Relaxed crystal structures

ScZr3N2 (P63/mmc), relaxed in r2SCAN:
{"group": "P6_3/mmc", "cell": {"a": 3.259, "c": 21.108}, "sites": [["Sc", "2b", 0, 0, 0.25], ["Zr", "2a", 0, 0, 0], ["Zr", "4f", "1/3", "2/3", 0.1248], ["N", "4f", "1/3", "2/3", 0.5614]]}

ScZr4N5 (C2/m), relaxed in r2SCAN:
{"group": "C2/m", "cell": {"a": 10.714, "b": 3.23, "c": 7.916, "beta": 119.58}, "sites": [["Sc", "2a", 0, 0, 0], ["Zr", "4i", 0.2017, 0, 0.8003], ["Zr", "4i", 0.4014, 0, 0.6026], ["N", "4i", 0.1981, 0, 0.2976], ["N", "4i", 0.4002, 0, 0.0977], ["N", "2c", 0, 0, 0.5]]}
